Relaxed structures: Cmcm ZrSi(010) on F-43m CdSe(100)

5 cells of ZrSi(010) on 4 of CdSe(100), with [201] along [01-1]; the film is strained by +3.0% and +2.7% in the plane and −1.0% along its normal. The learned potential PET-MAD placed the film on the substrate, for up to three pairs of terminations. DFT then relaxed up to 6 Å on each side of the interface, with the rest of the substrate held and the rest of the film rigid, and the same atoms of each slab alone.

The interface (32 Cd, 32 Se, 30 Si and 30 Zr atoms), relaxed in r2SCAN+rVV10:
124
Lattice="0 8.6421 0 -8.6421 0 0 0 0 51.84" pbc="T T F"
Se -6.499 4.314 6.675
Se -2.178 8.635 6.675
Cd -2.158 1.644 8.548
Cd -6.479 5.965 8.548
Cd -6.486 2.676 8.559
Cd -2.165 6.997 8.559
Se -4.322 2.162 10.005
Se -0.007 2.163 10.012
Se -4.329 6.485 10.012
Se -0.001 6.483 10.005
Cd -8.619 0.001 11.552
Cd -4.342 0.005 11.555
Cd -4.298 4.322 11.552
Cd -0.021 4.327 11.555
Se -6.482 0 13.073
Se -2.16 0 13.073
Se -6.482 4.321 13.073
Se -2.16 4.321 13.073
Cd -6.482 2.16 14.601
Cd -2.16 2.16 14.601
Cd -6.482 6.482 14.601
Cd -2.16 6.482 14.601
Se -4.321 2.16 16.128
Se 0 2.16 16.128
Se -4.321 6.482 16.128
Se 0 6.482 16.128
Cd -4.321 0 17.656
Cd 0 0 17.656
Cd -4.321 4.321 17.656
Cd 0 4.321 17.656
Se -6.482 0 19.184
Se -2.16 0 19.184
Se -6.482 4.321 19.184
Se -2.16 4.321 19.184
Cd -6.482 2.16 20.712
Cd -2.16 2.16 20.712
Cd -6.482 6.482 20.712
Cd -2.16 6.482 20.712
Se -4.321 2.16 22.239
Se 0 2.16 22.239
Se -4.321 6.482 22.239
Se 0 6.482 22.239
Cd -4.321 0 23.767
Cd 0 0 23.767
Cd -4.321 4.321 23.767
Cd 0 4.321 23.767
Se -6.482 0 25.295
Se -2.16 0 25.295
Se -6.482 4.321 25.295
Se -2.16 4.321 25.295
Cd -6.432 2.131 26.803
Cd -2.195 2.197 26.83
Cd -2.121 6.446 26.83
Cd -6.527 6.512 26.804
Se -8.608 2.327 28.316
Se -4.351 6.318 28.317
Se -4.326 1.951 28.376
Se -8.633 6.693 28.377
Cd -4.93 4.126 29.768
Cd -8.028 4.517 29.768
Cd -0.797 0.36 29.913
Cd -3.52 8.285 29.914
Se -6.479 0.008 30.716
Se -2.158 4.325 30.675
Si -6.479 4.328 31.996
Si -4.708 0.941 32.212
Si -1.292 2.554 32.185
Si -3.024 6.101 32.186
Si -8.249 7.715 32.213
Zr -2.158 0.006 32.624
Zr -7.354 1.751 32.752
Zr -3.904 3.486 32.769
Zr -0.412 5.17 32.769
Zr -5.604 6.906 32.752
Zr -6.479 4.328 34.806
Zr -4.776 0.84 34.874
Zr -1.322 2.634 34.874
Zr -2.995 6.023 34.874
Zr -8.183 7.817 34.874
Si -2.158 0.007 35.431
Si -7.355 1.759 35.473
Si -3.908 3.46 35.478
Si -0.408 5.197 35.478
Si -5.604 6.898 35.473
Si -0.43 0.872 37.014
Si -5.615 2.6 37.014
Si -2.158 4.329 37.014
Si -7.344 6.057 37.014
Si -3.887 7.785 37.014
Zr -6.479 0.007 37.654
Zr -3.023 1.735 37.654
Zr -8.208 3.463 37.654
Zr -4.751 5.192 37.654
Zr -1.294 6.92 37.654
Zr -0.431 0.872 39.749
Zr -5.617 2.6 39.749
Zr -2.16 4.329 39.749
Zr -7.345 6.057 39.749
Zr -3.888 7.786 39.749
Si -6.48 0.007 40.391
Si -3.023 1.736 40.391
Si -8.209 3.464 40.391
Si -4.752 5.192 40.391
Si -1.295 6.921 40.391
Si -4.752 0.874 41.951
Si -1.295 2.602 41.951
Si -6.48 4.331 41.951
Si -3.023 6.059 41.951
Si -8.209 7.787 41.951
Zr -2.158 0.007 42.511
Zr -7.344 1.735 42.511
Zr -3.887 3.463 42.511
Zr -0.43 5.192 42.511
Zr -5.615 6.92 42.511
Zr -4.754 0.869 44.718
Zr -1.297 2.597 44.718
Zr -6.482 4.325 44.718
Zr -3.026 6.054 44.718
Zr -8.211 7.782 44.718
Si -2.162 0.004 45.187
Si -7.347 1.732 45.187
Si -3.891 3.461 45.187
Si -0.434 5.189 45.187
Si -5.619 6.918 45.187

The strained slab of Cmcm ZrSi(010) alone (30 Si and 30 Zr atoms), relaxed in r2SCAN+rVV10:
60
Lattice="0 8.6421 0 -8.6421 0 0 0 0 26.88" pbc="T T F"
Si -4.753 0.872 6.92
Si -1.296 2.6 6.92
Si -6.481 4.329 6.92
Si -3.024 6.057 6.92
Si -8.21 7.785 6.92
Zr -2.16 0.008 7.399
Zr -7.345 1.736 7.399
Zr -3.888 3.465 7.399
Zr -0.431 5.193 7.399
Zr -5.617 6.921 7.399
Zr -4.752 0.873 9.615
Zr -1.295 2.601 9.615
Zr -6.48 4.33 9.615
Zr -3.023 6.058 9.615
Zr -8.208 7.787 9.615
Si -2.159 0.009 10.172
Si -7.344 1.737 10.172
Si -3.887 3.466 10.172
Si -0.43 5.194 10.172
Si -5.616 6.922 10.172
Si -0.43 0.874 11.752
Si -5.616 2.602 11.752
Si -2.159 4.33 11.752
Si -7.344 6.059 11.752
Si -3.887 7.787 11.752
Zr -6.48 0.008 12.392
Zr -3.023 1.737 12.392
Zr -8.208 3.465 12.392
Zr -4.752 5.194 12.392
Zr -1.295 6.922 12.392
Zr -0.432 0.874 14.487
Zr -5.617 2.602 14.487
Zr -2.16 4.331 14.487
Zr -7.345 6.059 14.487
Zr -3.889 7.787 14.487
Si -6.481 0.009 15.129
Si -3.024 1.737 15.129
Si -8.209 3.466 15.129
Si -4.752 5.194 15.129
Si -1.295 6.923 15.129
Si -4.752 0.875 16.689
Si -1.295 2.604 16.689
Si -6.481 4.332 16.689
Si -3.024 6.061 16.689
Si -8.209 7.789 16.689
Zr -2.159 0.008 17.248
Zr -7.344 1.737 17.248
Zr -3.887 3.465 17.248
Zr -0.43 5.194 17.248
Zr -5.616 6.922 17.248
Zr -4.754 0.87 19.455
Zr -1.298 2.599 19.455
Zr -6.483 4.327 19.455
Zr -3.026 6.056 19.455
Zr -8.211 7.784 19.455
Si -2.163 0.005 19.924
Si -7.348 1.734 19.924
Si -3.891 3.462 19.924
Si -0.434 5.191 19.924
Si -5.619 6.919 19.924

The interface (32 Cd, 32 Se, 30 Si and 30 Zr atoms), relaxed in r2SCAN+rVV10:
124
Lattice="0 8.6421 0 -8.6421 0 0 0 0 50.4" pbc="T T F"
Cd -4.329 4.314 6.582
Cd -0.008 8.635 6.582
Se -2.452 -0.001 6.7
Se -6.773 4.32 6.7
Se -1.885 4.318 6.7
Se -6.206 8.639 6.7
Cd -6.486 2.158 8.256
Cd -2.165 2.159 8.26
Cd -6.486 6.48 8.26
Cd -2.165 6.479 8.256
Se -0.004 2.148 9.807
Se -4.327 2.174 9.807
Se -4.325 6.469 9.807
Se -0.006 6.495 9.807
Cd -4.321 0 11.324
Cd 0 0 11.324
Cd -4.321 4.321 11.324
Cd 0 4.321 11.324
Se -6.482 0 12.851
Se -2.16 0 12.851
Se -6.482 4.321 12.851
Se -2.16 4.321 12.851
Cd -6.482 2.16 14.379
Cd -2.16 2.16 14.379
Cd -6.482 6.482 14.379
Cd -2.16 6.482 14.379
Se -4.321 2.16 15.907
Se 0 2.16 15.907
Se -4.321 6.482 15.907
Se 0 6.482 15.907
Cd -4.321 0 17.435
Cd 0 0 17.435
Cd -4.321 4.321 17.435
Cd 0 4.321 17.435
Se -6.482 0 18.962
Se -2.16 0 18.962
Se -6.482 4.321 18.962
Se -2.16 4.321 18.962
Cd -6.482 2.16 20.49
Cd -2.16 2.16 20.49
Cd -6.482 6.482 20.49
Cd -2.16 6.482 20.49
Se -4.321 2.16 22.018
Se 0 2.16 22.018
Se -4.321 6.482 22.018
Se 0 6.482 22.018
Cd -4.321 0 23.546
Cd 0 0 23.546
Cd -4.321 4.321 23.546
Cd 0 4.321 23.546
Se -2.144 4.153 25.019
Se -2.177 8.575 25.036
Se -6.472 0.082 25.132
Se -6.496 4.368 25.069
Cd -2.416 6.308 26.452
Cd -1.781 2.035 26.607
Cd -6.765 6.537 26.637
Cd -6.189 2.275 26.682
Se -4.581 5.858 28.015
Se -0.416 7.116 27.991
Se -3.906 2.164 28.16
Se -8.341 2.316 28.235
Cd -4.067 8.315 28.54
Cd -0.388 4.737 28.881
Si -0.47 0.62 30.89
Si -5.673 2.355 30.921
Si -2.179 4.096 30.885
Si -7.296 5.802 30.919
Si -3.883 7.552 31.006
Zr -3.078 1.507 31.226
Zr -1.247 6.709 31.248
Zr -8.207 3.174 31.295
Zr -4.758 4.955 31.274
Zr -6.499 8.405 31.457
Zr -0.397 0.643 33.589
Zr -5.604 2.354 33.608
Zr -2.152 4.098 33.565
Zr -7.345 5.827 33.601
Zr -3.908 7.554 33.624
Si -3.015 1.504 34.099
Si -8.201 3.229 34.114
Si -4.752 4.957 34.096
Si -1.294 6.69 34.099
Si -6.476 8.411 34.166
Si -4.752 0.635 35.718
Si -1.295 2.364 35.718
Si -6.48 4.092 35.718
Si -3.023 5.821 35.718
Si -8.209 7.549 35.718
Zr -7.345 1.499 36.358
Zr -3.888 3.227 36.358
Zr -0.431 4.956 36.358
Zr -5.616 6.684 36.358
Zr -2.159 8.412 36.358
Zr -4.753 0.636 38.453
Zr -1.296 2.364 38.453
Zr -6.482 4.093 38.453
Zr -3.025 5.821 38.453
Zr -8.21 7.55 38.453
Si -7.345 1.499 39.095
Si -3.888 3.228 39.095
Si -0.431 4.956 39.095
Si -5.617 6.685 39.095
Si -2.16 8.413 39.095
Si -0.431 0.637 40.655
Si -5.617 2.366 40.655
Si -2.16 4.094 40.655
Si -7.345 5.823 40.655
Si -3.888 7.551 40.655
Zr -3.023 1.499 41.214
Zr -8.209 3.227 41.214
Zr -4.752 4.956 41.214
Zr -1.295 6.684 41.214
Zr -6.48 8.412 41.214
Zr -0.434 0.632 43.421
Zr -5.619 2.361 43.421
Zr -2.162 4.089 43.421
Zr -7.347 5.817 43.421
Zr -3.89 7.546 43.421
Si -3.027 1.496 43.89
Si -8.212 3.224 43.89
Si -4.756 4.953 43.89
Si -1.299 6.681 43.89
Si -6.484 8.41 43.89
